Relaxed structures from a DFT study of Ir (Fm-3m); in hydrostatic tension

They can include metastable forms, forms that only their symmetry keeps from distorting, and reference structures, such as a clean host or a free molecule. Many lattices were held, and may come from another functional.

The crystal (Ir), relaxed in r2SCAN with its hydrostatic tensile strain held at 0.8%:
{"group": "Fm-3m", "cell": {"a": 3.874}, "sites": [["Ir", "4a", 0, 0, 0]]}

The crystal (Ir), relaxed in r2SCAN with its hydrostatic tensile strain held at 2%:
{"group": "Fm-3m", "cell": {"a": 3.92}, "sites": [["Ir", "4a", 0, 0, 0]]}

The crystal (Ir), relaxed in r2SCAN with its hydrostatic tensile strain held at 4%:
{"group": "Fm-3m", "cell": {"a": 3.997}, "sites": [["Ir", "4a", 0, 0, 0]]}

The crystal (Ir), relaxed in r2SCAN with its hydrostatic tensile strain held at 6%:
{"group": "Fm-3m", "cell": {"a": 4.074}, "sites": [["Ir", "4a", 0, 0, 0]]}

The crystal (Ir), relaxed in r2SCAN with its hydrostatic tensile strain held at 8%:
{"group": "Fm-3m", "cell": {"a": 4.151}, "sites": [["Ir", "4a", 0, 0, 0]]}

The crystal (Ir), relaxed in r2SCAN with its hydrostatic tensile strain held at 10%:
{"group": "Fm-3m", "cell": {"a": 4.228}, "sites": [["Ir", "4a", 0, 0, 0]]}

The crystal (Ir), relaxed in r2SCAN with its hydrostatic tensile strain held at 12%:
{"group": "Fm-3m", "cell": {"a": 4.305}, "sites": [["Ir", "4a", 0, 0, 0]]}

The crystal (Ir), relaxed in r2SCAN with its hydrostatic tensile strain held at 14%:
{"group": "Fm-3m", "cell": {"a": 4.382}, "sites": [["Ir", "4a", 0, 0, 0]]}

The crystal (Ir), relaxed in r2SCAN with its hydrostatic tensile strain held at 16%:
{"group": "Fm-3m", "cell": {"a": 4.458}, "sites": [["Ir", "4a", 0, 0, 0]]}

The crystal (Ir), relaxed in r2SCAN with its hydrostatic tensile strain held at 18%:
{"group": "Fm-3m", "cell": {"a": 4.535}, "sites": [["Ir", "4a", 0, 0, 0]]}

The crystal (Ir), relaxed in PBEsol with its hydrostatic tensile strain held at 0.8%:
{"group": "Fm-3m", "cell": {"a": 3.86}, "sites": [["Ir", "4a", 0, 0, 0]]}

The crystal (Ir), relaxed in PBEsol with its hydrostatic tensile strain held at 2%:
{"group": "Fm-3m", "cell": {"a": 3.906}, "sites": [["Ir", "4a", 0, 0, 0]]}

The crystal (Ir), relaxed in PBEsol with its hydrostatic tensile strain held at 4%:
{"group": "Fm-3m", "cell": {"a": 3.983}, "sites": [["Ir", "4a", 0, 0, 0]]}

The crystal (Ir), relaxed in PBEsol with its hydrostatic tensile strain held at 6%:
{"group": "Fm-3m", "cell": {"a": 4.059}, "sites": [["Ir", "4a", 0, 0, 0]]}

The crystal (Ir), relaxed in PBEsol with its hydrostatic tensile strain held at 8%:
{"group": "Fm-3m", "cell": {"a": 4.136}, "sites": [["Ir", "4a", 0, 0, 0]]}

The crystal (Ir), relaxed in PBEsol with its hydrostatic tensile strain held at 10%:
{"group": "Fm-3m", "cell": {"a": 4.213}, "sites": [["Ir", "4a", 0, 0, 0]]}

The crystal (Ir), relaxed in PBEsol with its hydrostatic tensile strain held at 12%:
{"group": "Fm-3m", "cell": {"a": 4.289}, "sites": [["Ir", "4a", 0, 0, 0]]}

The crystal (Ir), relaxed in PBEsol with its hydrostatic tensile strain held at 14%:
{"group": "Fm-3m", "cell": {"a": 4.366}, "sites": [["Ir", "4a", 0, 0, 0]]}

The crystal (Ir), relaxed in PBEsol with its hydrostatic tensile strain held at 16%:
{"group": "Fm-3m", "cell": {"a": 4.442}, "sites": [["Ir", "4a", 0, 0, 0]]}

The crystal (Ir), relaxed in PBEsol with its hydrostatic tensile strain held at 18%:
{"group": "Fm-3m", "cell": {"a": 4.519}, "sites": [["Ir", "4a", 0, 0, 0]]}

The crystal (Ir), relaxed in RPBE with its hydrostatic tensile strain held at 0.8%:
{"group": "Fm-3m", "cell": {"a": 3.916}, "sites": [["Ir", "4a", 0, 0, 0]]}

The crystal (Ir), relaxed in RPBE with its hydrostatic tensile strain held at 2%:
{"group": "Fm-3m", "cell": {"a": 3.963}, "sites": [["Ir", "4a", 0, 0, 0]]}

The crystal (Ir), relaxed in RPBE with its hydrostatic tensile strain held at 4%:
{"group": "Fm-3m", "cell": {"a": 4.041}, "sites": [["Ir", "4a", 0, 0, 0]]}

The crystal (Ir), relaxed in RPBE with its hydrostatic tensile strain held at 6%:
{"group": "Fm-3m", "cell": {"a": 4.119}, "sites": [["Ir", "4a", 0, 0, 0]]}

The crystal (Ir), relaxed in RPBE with its hydrostatic tensile strain held at 8%:
{"group": "Fm-3m", "cell": {"a": 4.196}, "sites": [["Ir", "4a", 0, 0, 0]]}

The crystal (Ir), relaxed in RPBE with its hydrostatic tensile strain held at 10%:
{"group": "Fm-3m", "cell": {"a": 4.274}, "sites": [["Ir", "4a", 0, 0, 0]]}

The crystal (Ir), relaxed in RPBE with its hydrostatic tensile strain held at 12%:
{"group": "Fm-3m", "cell": {"a": 4.352}, "sites": [["Ir", "4a", 0, 0, 0]]}

The crystal (Ir), relaxed in RPBE with its hydrostatic tensile strain held at 14%:
{"group": "Fm-3m", "cell": {"a": 4.429}, "sites": [["Ir", "4a", 0, 0, 0]]}

The crystal (Ir), relaxed in RPBE with its hydrostatic tensile strain held at 16%:
{"group": "Fm-3m", "cell": {"a": 4.507}, "sites": [["Ir", "4a", 0, 0, 0]]}
